Relaxed point defects in Pb5Zr8C6 (P-6m2)

Each is one defect in a periodic cell, named by the atoms that it adds and removes. Nearby atoms may have rearranged, and its site needn't be the most stable one. Unless it was free, the lattice is the bulk crystal's, which may come from another functional.

One interstitial He atom (C18HePb15Zr24), relaxed in r2SCAN with the lattice free:
58
Lattice="-5.0842 -2.9354 0 5.0842 -2.9354 0 0 0 37.8825" pbc="T T T"
Pb 0 -3.914 0
Pb -1.695 -0.978 0
Pb 1.695 -0.978 0
Zr -1.695 -2.935 2.497
Zr 1.695 -2.935 2.497
Zr 0 0 2.497
C -3.389 -1.957 3.631
C 0 -1.957 3.631
C 3.389 -1.957 3.631
Zr 0 -3.914 5.096
Zr -1.695 -0.978 5.096
Zr 1.695 -0.978 5.096
C -1.695 -2.935 6.399
C 1.695 -2.935 6.399
C 0 0 6.399
Zr -3.389 -1.957 7.691
Zr 0 -1.957 7.691
Zr 3.389 -1.957 7.691
C 0 -3.914 9.168
C -1.695 -0.978 9.168
C 1.695 -0.978 9.168
Zr -1.695 -2.935 10.293
Zr 1.695 -2.935 10.293
Zr 0 0 10.293
Pb -3.389 -1.957 12.804
Pb 0 -1.957 12.804
Pb 3.389 -1.957 12.804
Pb -3.389 -1.957 15.818
Pb 0 -1.957 15.818
Pb 3.389 -1.957 15.818
He 0 0 18.941
Pb -3.389 -1.957 22.065
Pb 0 -1.957 22.065
Pb 3.389 -1.957 22.065
Pb -3.389 -1.957 25.079
Pb 0 -1.957 25.079
Pb 3.389 -1.957 25.079
Zr -1.695 -2.935 27.589
Zr 1.695 -2.935 27.589
Zr 0 0 27.59
C 0 -3.914 28.714
C -1.695 -0.978 28.714
C 1.695 -0.978 28.714
Zr -3.389 -1.957 30.192
Zr 0 -1.957 30.192
Zr 3.389 -1.957 30.192
C -1.695 -2.935 31.484
C 1.695 -2.935 31.484
C 0 0 31.484
Zr 0 -3.914 32.786
Zr -1.695 -0.978 32.786
Zr 1.695 -0.978 32.786
C -3.389 -1.957 34.251
C 0 -1.957 34.251
C 3.389 -1.957 34.251
Zr -1.695 -2.935 35.385
Zr 1.695 -2.935 35.385
Zr 0 0 35.385
